Relaxed point defects in BaGd3Pt4 (Pmmn)

Each is one defect in a periodic cell, named by the atoms that it adds and removes. Nearby atoms may have rearranged, and its site needn't be the most stable one. Unless it was free, the lattice is the bulk crystal's, which may come from another functional.

One interstitial H atom (Ba4Gd12HPt16, net moment 87.4 μB), relaxed in r2SCAN with the lattice free:
33
Lattice="-3.93 -4.4211 0 -7.8599 0 0 19.6497 0 -22.9054" pbc="T T T"
H 10.814 -1.152 -21.869
Ba 8.849 -3.362 -21.289
Ba 12.779 -3.362 -21.289
Pt 10.814 -1.152 -20.158
Pt 14.744 -1.152 -20.182
Pt 6.884 -3.388 -18.391
Pt 10.814 -3.336 -18.391
Gd 8.822 -1.152 -17.905
Gd 12.806 -1.152 -17.905
Gd 2.954 -3.352 -15.557
Gd 6.884 -3.372 -15.558
Pt 4.924 -1.152 -14.988
Pt 8.844 -1.152 -14.988
Pt 0.989 -3.362 -13.151
Pt 4.919 -3.362 -13.151
Gd 2.954 -1.152 -12.615
Gd 6.884 -1.152 -12.616
Gd 0.989 -3.362 -10.251
Gd 4.919 -3.362 -10.251
Pt 2.954 -1.152 -9.715
Pt 6.884 -1.152 -9.713
Pt -0.976 -3.362 -7.874
Pt 2.954 -3.362 -7.874
Gd 0.99 -1.152 -7.316
Gd 4.918 -1.152 -7.316
Gd -4.906 -3.361 -4.958
Gd -0.976 -3.363 -4.958
Pt -2.951 -1.152 -4.485
Pt 0.999 -1.152 -4.485
Pt -6.871 -3.362 -2.71
Pt -2.941 -3.362 -2.71
Ba -0.976 -1.152 -1.696
Ba -4.906 -1.152 -1.608
